Relaxed surfaces of Mg3As2 (P42/nmc)

Miller indices refer to the conventional cell with roughly a = 8.7 Å, c = 12.3 Å. A slab's termination, or an adsorbate's site, needn't be the most stable one. Unless it was free, the lattice is the bulk crystal's, which may come from another functional.

A (101) slab (32 As and 48 Mg atoms), relaxed in r2SCAN+rVV10:
80
Lattice="8.7059 0 0 0 15.1662 0 0 0 27.2365" pbc="T T F"
Mg 0 0.23 7.493
Mg 4.353 7.529 7.569
Mg 2.035 11.364 7.614
Mg 6.671 11.364 7.614
As 4.353 12.542 7.897
Mg 0 7.813 7.954
As 0 12.875 7.974
As 2.102 1.412 8.258
As 6.604 1.412 8.258
As 2.282 8.888 8.295
As 6.424 8.888 8.295
As 4.353 5.148 8.416
As 0 5.346 8.542
Mg 4.353 2.584 8.657
Mg 0 2.841 9.042
Mg 2.571 14.151 9.054
Mg 6.135 14.151 9.054
Mg 2.235 6.176 9.329
Mg 6.47 6.176 9.329
Mg 4.353 10.35 9.328
Mg 0 12.812 10.648
Mg 2.106 1.5 10.93
Mg 6.6 1.5 10.93
Mg 1.988 8.933 11.031
Mg 6.718 8.933 11.031
Mg 4.353 4.966 11.218
Mg 0 5.215 11.336
As 4.353 2.434 11.731
As 2.115 14.057 11.671
As 6.591 14.057 11.671
As 0 10.462 11.752
As 0 2.638 11.902
As 2.246 6.474 11.945
As 6.46 6.474 11.945
As 4.353 10.145 11.873
Mg 2.375 11.702 12.715
Mg 6.331 11.702 12.715
Mg 4.353 15.043 12.712
Mg 0 0.038 12.903
Mg 4.353 7.765 12.908
Mg 4.353 2.721 14.333
Mg 0 10.16 14.328
Mg 0 2.882 14.525
Mg 1.978 6.224 14.521
Mg 6.728 6.224 14.521
As 4.353 0.121 15.334
As 2.107 11.451 15.291
As 6.599 11.451 15.291
As 0 7.78 15.364
As 0 0.325 15.505
As 4.353 7.464 15.485
As 2.238 3.869 15.565
As 6.468 3.869 15.565
Mg 4.353 12.711 15.901
Mg 0 12.96 16.019
Mg 2.365 8.993 16.205
Mg 6.341 8.993 16.205
Mg 2.247 1.26 16.306
Mg 6.459 1.26 16.306
Mg 4.353 5.114 16.588
Mg 0 7.575 17.908
Mg 2.117 11.75 17.908
Mg 6.588 11.75 17.908
Mg 1.782 3.775 18.183
Mg 6.924 3.775 18.183
Mg 4.353 15.084 18.194
Mg 0 0.175 18.58
As 4.353 12.58 18.695
As 0 12.777 18.821
As 2.071 9.038 18.941
As 6.635 9.038 18.941
As 2.251 1.347 18.978
As 6.455 1.347 18.978
As 4.353 5.051 19.262
As 0 5.384 19.339
Mg 4.353 10.112 19.282
Mg 2.318 6.562 19.623
Mg 6.388 6.562 19.623
Mg 4.353 2.53 19.743
Mg 0 10.397 19.667

A (101) slab (32 As and 48 Mg atoms), relaxed in r2SCAN+rVV10:
80
Lattice="8.7059 0 0 0 15.1662 0 0 0 26.9732" pbc="T T F"
Mg 0 2.786 7.314
Mg 2.033 13.925 7.525
Mg 6.673 13.925 7.525
Mg 2.104 6.465 7.599
Mg 6.602 6.465 7.599
Mg 4.353 9.944 7.775
As 0 0.302 7.936
As 4.353 15.146 7.88
Mg 0 10.168 7.975
As 2.248 11.423 8.045
As 6.458 11.423 8.045
As 2.094 3.955 8.128
As 6.612 3.955 8.128
As 4.353 7.433 8.083
As 0 7.621 8.308
Mg 2.53 1.555 9.022
Mg 6.176 1.555 9.022
Mg 4.353 4.843 9.138
Mg 4.353 12.805 9.087
Mg 0 4.989 9.453
Mg 0 0.031 10.582
Mg 4.353 7.735 10.682
Mg 2.01 11.268 10.694
Mg 6.696 11.268 10.694
Mg 0 7.917 10.919
As 2.107 1.313 11.617
As 6.599 1.313 11.617
As 4.353 12.497 11.626
As 0 12.789 11.566
As 4.353 5.169 11.787
As 2.25 8.902 11.846
As 6.456 8.902 11.846
As 0 5.358 12.015
Mg 4.353 2.576 12.237
Mg 0 2.787 12.374
Mg 2.384 13.975 12.476
Mg 6.322 13.975 12.476
Mg 2.253 6.358 12.663
Mg 6.453 6.358 12.663
Mg 4.353 10.223 12.811
Mg 0 12.701 14.162
Mg 2.1 1.399 14.311
Mg 6.606 1.399 14.311
Mg 1.969 8.948 14.497
Mg 6.737 8.948 14.497
Mg 4.353 4.97 14.6
Mg 0 5.181 14.736
As 4.353 2.399 14.958
As 2.103 14.021 15.127
As 6.603 14.021 15.127
As 0 2.588 15.186
As 0 10.426 15.347
As 2.246 6.443 15.356
As 6.459 6.443 15.356
As 4.353 10.134 15.407
Mg 4.353 15.006 16.055
Mg 0 0.021 16.292
Mg 2.343 11.655 16.28
Mg 6.363 11.655 16.28
Mg 4.353 7.726 16.391
Mg 4.353 2.768 17.52
Mg 0 2.914 17.835
Mg 0 10.118 17.886
Mg 1.823 6.202 17.951
Mg 6.883 6.202 17.951
As 4.353 0.136 18.665
As 2.259 3.802 18.845
As 6.447 3.802 18.845
As 0 0.324 18.89
As 2.105 11.5 18.928
As 6.601 11.5 18.928
As 4.353 7.455 19.038
Mg 4.353 12.755 18.998
As 0 7.777 19.093
Mg 0 12.979 19.198
Mg 2.249 1.292 19.375
Mg 6.456 1.292 19.375
Mg 2.32 8.998 19.448
Mg 6.386 8.998 19.448
Mg 4.353 4.971 19.659

A (100) slab (32 As and 48 Mg atoms), relaxed in r2SCAN+rVV10:
80
Lattice="8.7059 0 0 0 12.4185 0 0 0 32.2168" pbc="T T F"
Mg 0 4.905 7.43
As 2.07 6.395 7.411
As 6.636 6.395 7.411
Mg 4.353 7.462 7.632
Mg 0 7.948 7.647
As 0 3.14 9.289
As 4.353 2.827 9.392
Mg 2.533 4.766 9.477
Mg 6.173 4.766 9.477
As 4.353 9.128 9.623
Mg 2.109 7.945 9.723
Mg 6.597 7.945 9.723
As 0 9.399 9.748
Mg 2.045 1.625 9.799
Mg 6.661 1.625 9.799
Mg 4.353 10.878 11.475
Mg 0 4.555 11.575
Mg 0 11.157 11.59
As 2.119 6.152 11.704
As 6.587 6.152 11.704
As 2.257 0.072 11.825
As 6.449 0.072 11.825
Mg 4.353 1.784 11.828
Mg 4.353 7.578 11.906
Mg 0 7.802 12.006
As 0 3.331 13.845
Mg 2.383 4.852 13.923
Mg 6.322 4.852 13.923
As 4.353 9.35 13.906
As 0 9.582 13.944
Mg 2.243 10.803 13.937
Mg 6.463 10.803 13.937
Mg 1.953 1.611 13.987
Mg 6.753 1.611 13.987
As 4.353 3.095 14.029
Mg 4.353 7.579 15.878
Mg 0 7.83 15.876
Mg 4.353 1.61 16.128
Mg 0 4.599 16.089
As 2.113 6.224 16.149
As 6.593 6.224 16.149
As 2.24 12.404 16.068
As 6.466 12.404 16.068
Mg 4.353 10.798 16.341
Mg 0 11.049 16.339
As 0 3.114 18.188
Mg 2.4 4.599 18.23
Mg 6.306 4.599 18.23
Mg 1.97 1.358 18.294
Mg 6.736 1.358 18.294
Mg 2.11 7.825 18.28
Mg 6.596 7.825 18.28
As 4.353 9.045 18.273
As 0 9.278 18.311
As 4.353 2.878 18.372
Mg 4.353 10.826 20.211
Mg 0 11.05 20.311
Mg 0 4.425 20.389
As 2.096 6.137 20.392
As 6.61 6.137 20.392
As 2.234 0.057 20.513
As 6.472 0.057 20.513
Mg 4.353 1.654 20.642
Mg 4.353 7.471 20.627
Mg 0 7.75 20.742
Mg 2.308 4.584 22.418
Mg 6.398 4.584 22.418
As 4.353 9.229 22.469
Mg 2.244 10.683 22.494
Mg 6.462 10.683 22.494
As 0 9.5 22.594
Mg 1.82 1.443 22.74
Mg 6.886 1.443 22.74
As 0 3.383 22.825
As 4.353 3.069 22.928
Mg 4.353 10.68 24.569
Mg 0 11.166 24.585
Mg 4.353 1.304 24.787
As 2.283 12.232 24.806
As 6.423 12.232 24.806

A (201) slab (48 As and 72 Mg atoms), relaxed in r2SCAN+rVV10 with the first 68 atoms held:
120
Lattice="8.7059 0 0 0 26.3187 0 0 0 29.6646" pbc="T T F"
As 2.12 2.279 11.698
As 6.586 2.279 11.698
As 2.12 15.401 11.805
As 6.586 15.401 11.805
Mg 4.353 16.772 12.003
Mg 0 17.001 12.049
Mg 1.966 10.123 12.201
Mg 6.74 10.123 12.201
Mg 1.934 23.5 12.278
Mg 6.772 23.5 12.278
Mg 4.353 3.473 12.399
Mg 0 3.681 12.507
As 4.353 11.547 12.7
As 0 11.795 12.787
As 4.353 24.904 12.77
As 0 25.152 12.856
Mg 4.353 6.699 13.05
Mg 0 6.906 13.157
Mg 2.419 13.198 13.279
Mg 6.287 13.198 13.279
Mg 2.387 0.257 13.356
Mg 6.319 0.257 13.356
Mg 4.353 19.698 13.508
Mg 0 19.927 13.554
As 2.233 21.298 13.752
As 6.473 21.298 13.752
As 2.233 8.101 13.859
As 6.473 8.101 13.859
Mg 2.119 16.233 14.343
Mg 6.587 16.233 14.343
Mg 4.353 22.832 14.289
Mg 4.353 9.635 14.397
As 4.353 4.495 14.841
As 4.353 17.407 14.754
As 0 17.604 14.824
As 0 4.693 14.91
Mg 2.234 5.866 15.322
Mg 6.472 5.866 15.322
Mg 0 12.464 15.267
Mg 0 25.586 15.376
As 2.12 13.998 15.806
As 6.586 13.998 15.806
As 2.12 0.801 15.913
As 6.586 0.801 15.913
Mg 4.353 2.173 16.111
Mg 0 2.402 16.157
Mg 1.966 21.842 16.309
Mg 6.74 21.842 16.309
Mg 1.934 8.901 16.385
Mg 6.772 8.901 16.385
Mg 4.353 15.193 16.507
Mg 0 15.4 16.614
As 4.353 23.266 16.808
As 4.353 10.305 16.877
As 0 23.514 16.895
As 0 10.552 16.964
Mg 4.353 18.418 17.158
Mg 0 18.626 17.265
Mg 2.419 24.918 17.387
Mg 6.287 24.918 17.387
Mg 2.387 11.976 17.464
Mg 6.319 11.976 17.464
Mg 4.353 5.098 17.616
Mg 0 5.327 17.662
As 2.233 6.699 17.86
As 6.473 6.699 17.86
As 2.233 19.82 17.967
As 6.473 19.82 17.967
Mg 0 2.457 7.232
As 2.079 3.858 7.678
As 6.627 3.858 7.678
Mg 4.353 4.81 8.261
Mg 0 5.245 8.392
Mg 2.044 24.963 8.379
Mg 6.661 24.963 8.379
As 4.353 26.209 8.361
As 0 0.201 8.46
Mg 2.529 1.694 9.151
Mg 6.177 1.694 9.151
Mg 4.353 21.225 9.388
Mg 0 21.537 9.614
As 2.262 22.738 9.665
As 6.444 22.738 9.665
Mg 4.353 24.408 10.279
Mg 2.113 4.603 10.385
Mg 6.592 4.603 10.385
As 4.353 5.728 10.681
As 0 5.967 10.822
As 4.353 19.083 10.752
As 0 19.282 10.794
Mg 0 0.774 11.101
Mg 2.223 20.292 11.349
Mg 6.483 20.292 11.349
Mg 0 14.058 11.462
Mg 4.353 8.041 18.202
Mg 2.13 1.807 18.316
Mg 6.576 1.807 18.316
Mg 4.353 21.325 18.564
As 4.353 16.132 18.843
As 4.353 2.817 18.87
As 0 3.016 18.913
As 0 16.372 18.984
Mg 2.24 17.496 19.28
Mg 6.466 17.496 19.28
Mg 0 24.01 19.386
As 2.091 25.68 19.999
As 6.615 25.68 19.999
Mg 4.353 0.562 20.05
Mg 0 0.874 20.277
Mg 1.824 20.406 20.514
Mg 6.882 20.406 20.514
As 4.353 21.898 21.205
Mg 4.353 16.855 21.273
As 0 22.209 21.304
Mg 2.308 23.455 21.285
Mg 6.397 23.455 21.285
Mg 0 17.289 21.404
As 2.274 18.242 21.986
As 6.432 18.242 21.986
Mg 4.353 19.642 22.432
